Relaxed structures from a DFT study of CF4 adsorbed on bare rutile TiO2(110)

They can include metastable forms and reference structures, such as a clean host or a free molecule. Learned potentials proposed many of the starting structures, and made any amorphous part.

A slab (CF4H12O78Ti36), relaxed in r2SCAN+rVV10 with the first 54 atoms held:
131
Lattice="10.9719 0 0 3.3121 10.4601 0 0 0 27" pbc="T T F"
H 0.693 0.504 5
H 3.074 2.247 5
H 5.455 3.991 5
H 7.835 5.734 5
H 10.216 7.477 5
H 12.597 9.221 5
H 6.201 1.511 5.433
O 2.484 1.582 5.391
O 4.865 3.325 5.391
H 8.581 3.255 5.433
H 10.962 4.998 5.433
O 7.245 5.068 5.391
H 2.371 6.741 5.433
O 9.626 6.812 5.391
H 4.751 8.485 5.433
O 12.007 8.555 5.391
H 7.132 10.228 5.433
O 3.415 10.299 5.391
O 6.676 0.872 6.001
O 9.057 2.615 6.001
O 11.438 4.358 6.001
O 2.846 6.102 6.001
O 5.227 7.845 6.001
O 7.608 9.588 6.001
Ti 0 0 7.27
Ti 5.486 0 7.27
O 9.032 0.152 7.27
O 4.321 1.591 7.27
Ti 2.381 1.743 7.27
Ti 7.867 1.743 7.27
O 11.413 1.895 7.27
O 6.701 3.335 7.27
Ti 4.761 3.487 7.27
Ti 10.247 3.487 7.27
O 2.821 3.639 7.27
O 9.082 5.078 7.27
Ti 1.656 5.23 7.27
Ti 7.142 5.23 7.27
O 5.202 5.382 7.27
O 11.463 6.821 7.27
Ti 4.037 6.973 7.27
Ti 9.523 6.973 7.27
O 7.583 7.125 7.27
O 2.871 8.565 7.27
Ti 6.417 8.717 7.27
Ti 11.903 8.717 7.27
O 9.963 8.869 7.27
O 5.252 10.308 7.27
O 6.676 0.872 8.538
O 9.057 2.615 8.538
O 11.438 4.358 8.538
O 2.846 6.102 8.538
O 5.227 7.845 8.538
O 7.608 9.588 8.538
O 2.401 1.73 9.307
O 4.782 3.474 9.307
O 7.163 5.217 9.307
O 9.545 6.961 9.307
O 11.927 8.705 9.31
O 3.331 10.445 9.31
Ti 1.228 0.832 10.469
Ti 3.609 2.576 10.466
O 2.433 4.177 10.549
Ti 5.992 4.32 10.468
O 4.815 5.921 10.549
Ti 8.374 6.066 10.466
O 7.197 7.666 10.549
Ti 10.757 7.809 10.47
Ti 13.134 9.55 10.479
O 8.644 0.692 10.556
O 4.739 1.029 10.562
O 11.025 2.436 10.551
O 7.12 2.773 10.562
O 9.502 4.517 10.562
O 11.883 6.259 10.565
O 3.291 8.003 10.572
O 9.575 9.409 10.552
O 5.671 9.745 10.564
Ti 6.708 0.838 10.685
Ti 9.089 2.582 10.685
Ti 11.469 4.325 10.687
Ti 2.879 6.066 10.686
Ti 5.261 7.81 10.686
Ti 7.64 9.556 10.687
O 0.019 0.001 11.847
O 2.397 1.737 11.845
O 4.776 3.479 11.846
O 7.157 5.223 11.845
O 9.536 6.965 11.844
O 11.91 8.709 11.848
O 6.692 0.857 12.527
O 9.077 2.603 12.528
O 11.46 4.339 12.531
O 2.872 6.068 12.527
O 5.262 7.818 12.527
O 7.629 9.569 12.531
Ti 2.398 1.73 13.639
Ti 4.779 3.473 13.64
Ti 7.162 5.218 13.64
Ti 9.542 6.962 13.639
Ti 3.331 10.444 13.647
Ti 11.925 8.703 13.65
O 9.079 0.101 13.939
O 2.869 8.581 13.892
O 4.312 1.618 13.961
Ti 7.883 1.734 14.007
O 11.465 1.844 13.965
O 6.691 3.361 13.961
Ti 10.268 3.472 14.016
O 2.872 3.585 13.973
O 9.07 5.102 13.961
Ti 1.675 5.216 14.016
O 5.252 5.326 13.971
O 11.449 6.844 13.954
Ti 4.059 6.955 14.006
O 7.63 7.069 13.973
Ti 6.437 8.703 14.016
O 10.008 8.811 13.962
O 5.246 10.336 13.956
Ti 8.817 10.445 14.015
O 6.703 0.852 15.076
O 9.078 2.592 15.076
O 11.455 4.346 15.08
O 2.859 6.104 15.076
O 5.233 7.842 15.076
O 7.626 9.576 15.079
F 12.236 8.847 16.258
F 14.009 10.127 16.305
C 12.924 9.74 16.992
F 8.855 0.316 17.238
F 13.309 9.162 18.104

A slab (CF4H12O78Ti36), relaxed in r2SCAN+rVV10 with the first 54 atoms held:
131
Lattice="10.9719 0 0 3.3121 10.4601 0 0 0 27" pbc="T T F"
H 0.693 0.504 5
H 3.074 2.247 5
H 5.455 3.991 5
H 7.835 5.734 5
H 10.216 7.477 5
H 12.597 9.221 5
H 6.201 1.511 5.433
O 2.484 1.582 5.391
O 4.865 3.325 5.391
H 8.581 3.255 5.433
H 10.962 4.998 5.433
O 7.245 5.068 5.391
H 2.371 6.741 5.433
O 9.626 6.812 5.391
H 4.751 8.485 5.433
O 12.007 8.555 5.391
H 7.132 10.228 5.433
O 3.415 10.299 5.391
O 6.676 0.872 6.001
O 9.057 2.615 6.001
O 11.438 4.358 6.001
O 2.846 6.102 6.001
O 5.227 7.845 6.001
O 7.608 9.588 6.001
Ti 0 0 7.27
Ti 5.486 0 7.27
O 9.032 0.152 7.27
O 4.321 1.591 7.27
Ti 2.381 1.743 7.27
Ti 7.867 1.743 7.27
O 11.413 1.895 7.27
O 6.701 3.335 7.27
Ti 4.761 3.487 7.27
Ti 10.247 3.487 7.27
O 2.821 3.639 7.27
O 9.082 5.078 7.27
Ti 1.656 5.23 7.27
Ti 7.142 5.23 7.27
O 5.202 5.382 7.27
O 11.463 6.821 7.27
Ti 4.037 6.973 7.27
Ti 9.523 6.973 7.27
O 7.583 7.125 7.27
O 2.871 8.565 7.27
Ti 6.417 8.717 7.27
Ti 11.903 8.717 7.27
O 9.963 8.869 7.27
O 5.252 10.308 7.27
O 6.676 0.872 8.538
O 9.057 2.615 8.538
O 11.438 4.358 8.538
O 2.846 6.102 8.538
O 5.227 7.845 8.538
O 7.608 9.588 8.538
O 2.403 1.733 9.31
O 4.779 3.473 9.31
O 7.161 5.218 9.307
O 9.543 6.962 9.307
O 11.923 8.705 9.307
O 3.333 10.449 9.307
Ti 1.233 0.837 10.469
Ti 3.61 2.579 10.479
Ti 5.988 4.319 10.47
Ti 8.37 6.063 10.466
Ti 10.752 7.809 10.468
Ti 13.135 9.553 10.466
O 8.645 0.693 10.552
O 4.74 1.03 10.567
O 11.025 2.437 10.554
O 7.121 2.773 10.563
O 2.433 4.179 10.561
O 9.499 4.516 10.56
O 4.813 5.923 10.554
O 11.881 6.261 10.56
O 7.194 7.665 10.552
O 3.292 8.005 10.56
O 9.576 9.409 10.551
O 5.671 9.746 10.562
Ti 6.708 0.839 10.685
Ti 9.089 2.582 10.688
Ti 11.467 4.327 10.686
Ti 2.877 6.071 10.686
Ti 5.259 7.812 10.688
Ti 7.639 9.556 10.685
O 2.392 1.728 11.848
O 4.785 3.481 11.848
O 7.159 5.224 11.845
O 9.537 6.966 11.846
O 11.919 8.71 11.846
O 3.326 10.452 11.845
O 6.702 0.851 12.528
O 9.077 2.599 12.531
O 11.444 4.349 12.527
O 2.863 6.1 12.527
O 5.247 7.828 12.531
O 7.63 9.565 12.528
Ti 2.398 1.736 13.649
Ti 4.775 3.477 13.649
Ti 7.158 5.219 13.639
Ti 9.538 6.962 13.64
Ti 11.922 8.708 13.64
Ti 3.33 10.45 13.639
O 4.311 1.616 13.93
O 2.861 3.597 13.901
O 9.078 0.099 13.969
Ti 7.884 1.734 14.015
O 11.456 1.841 13.964
O 6.694 3.366 13.955
Ti 10.265 3.476 14.016
O 9.072 5.108 13.965
Ti 1.671 5.223 14.006
O 5.252 5.333 13.964
O 11.45 6.851 13.963
Ti 4.054 6.962 14.016
O 7.632 7.075 13.969
O 2.858 8.592 13.965
Ti 6.434 8.706 14.015
O 10.011 8.816 13.97
O 5.236 10.333 13.955
Ti 8.819 10.444 14.006
O 6.684 0.868 15.076
O 9.073 2.605 15.08
O 11.466 4.339 15.076
O 2.868 6.077 15.076
O 5.243 7.835 15.08
O 7.62 9.589 15.076
F 2.683 2.007 16.287
F 4.448 3.298 16.277
C 3.758 2.393 16.992
F 4.517 1.359 17.236
F 3.354 2.956 18.105

A slab (CF4H12O78Ti36), relaxed in r2SCAN+rVV10 with the first 54 atoms held:
131
Lattice="10.9719 0 0 3.3121 10.4601 0 0 0 27" pbc="T T F"
H 0.693 0.504 5
H 3.074 2.247 5
H 5.455 3.991 5
H 7.835 5.734 5
H 10.216 7.477 5
H 12.597 9.221 5
H 6.201 1.511 5.433
O 2.484 1.582 5.391
O 4.865 3.325 5.391
H 8.581 3.255 5.433
H 10.962 4.998 5.433
O 7.245 5.068 5.391
H 2.371 6.741 5.433
O 9.626 6.812 5.391
H 4.751 8.485 5.433
O 12.007 8.555 5.391
H 7.132 10.228 5.433
O 3.415 10.299 5.391
O 6.676 0.872 6.001
O 9.057 2.615 6.001
O 11.438 4.358 6.001
O 2.846 6.102 6.001
O 5.227 7.845 6.001
O 7.608 9.588 6.001
Ti 0 0 7.27
Ti 5.486 0 7.27
O 9.032 0.152 7.27
O 4.321 1.591 7.27
Ti 2.381 1.743 7.27
Ti 7.867 1.743 7.27
O 11.413 1.895 7.27
O 6.701 3.335 7.27
Ti 4.761 3.487 7.27
Ti 10.247 3.487 7.27
O 2.821 3.639 7.27
O 9.082 5.078 7.27
Ti 1.656 5.23 7.27
Ti 7.142 5.23 7.27
O 5.202 5.382 7.27
O 11.463 6.821 7.27
Ti 4.037 6.973 7.27
Ti 9.523 6.973 7.27
O 7.583 7.125 7.27
O 2.871 8.565 7.27
Ti 6.417 8.717 7.27
Ti 11.903 8.717 7.27
O 9.963 8.869 7.27
O 5.252 10.308 7.27
O 6.676 0.872 8.538
O 9.057 2.615 8.538
O 11.438 4.358 8.538
O 2.846 6.102 8.538
O 5.227 7.845 8.538
O 7.608 9.588 8.538
O 2.402 1.73 9.307
O 4.783 3.474 9.307
O 7.166 5.218 9.31
O 9.542 6.958 9.31
O 11.924 8.703 9.307
O 3.333 10.447 9.307
O 8.643 0.69 10.549
Ti 1.23 0.834 10.468
O 11.025 2.435 10.55
Ti 3.612 2.58 10.466
O 2.436 4.179 10.549
Ti 5.995 4.323 10.469
Ti 8.372 6.064 10.479
Ti 10.75 7.806 10.47
Ti 13.132 9.55 10.466
O 4.741 1.03 10.563
O 7.121 2.773 10.565
O 9.502 4.516 10.572
O 4.813 5.923 10.552
O 11.882 6.259 10.565
O 7.195 7.666 10.556
O 3.29 8.003 10.563
O 9.576 9.41 10.552
O 5.671 9.746 10.562
Ti 6.707 0.839 10.687
Ti 9.089 2.58 10.686
Ti 11.471 4.324 10.686
Ti 2.878 6.069 10.687
Ti 5.258 7.812 10.685
Ti 7.64 9.556 10.685
O 2.396 1.737 11.846
O 4.775 3.479 11.845
O 7.148 5.222 11.848
O 9.541 6.975 11.848
O 11.92 8.711 11.845
O 3.327 10.453 11.846
O 6.698 0.853 12.531
O 9.082 2.581 12.527
O 11.473 4.332 12.527
O 2.868 6.083 12.531
O 5.243 7.83 12.528
O 7.627 9.576 12.528
Ti 2.401 1.732 13.64
Ti 4.78 3.475 13.639
Ti 7.164 5.217 13.649
Ti 9.541 6.957 13.649
Ti 11.921 8.704 13.639
Ti 3.329 10.446 13.64
O 9.08 5.094 13.892
O 7.629 7.074 13.939
O 9.083 0.098 13.973
O 4.309 1.616 13.961
Ti 7.886 1.73 14.016
O 11.463 1.84 13.972
O 6.688 3.358 13.956
Ti 10.27 3.469 14.006
O 2.869 3.583 13.973
Ti 1.675 5.217 14.016
O 5.247 5.325 13.964
O 11.457 6.849 13.955
Ti 4.056 6.959 14.015
O 2.863 8.592 13.961
Ti 6.433 8.708 14.006
O 10.017 8.818 13.963
O 5.242 10.334 13.961
Ti 8.819 10.446 14.015
O 6.694 0.859 15.08
O 9.07 2.617 15.076
O 11.443 4.356 15.076
O 2.864 6.09 15.08
O 5.254 7.826 15.076
O 7.629 9.566 15.076
F 7.52 5.386 16.284
F 9.283 6.68 16.276
C 8.211 6.296 16.989
F 7.453 7.332 17.23
F 8.623 5.743 18.103
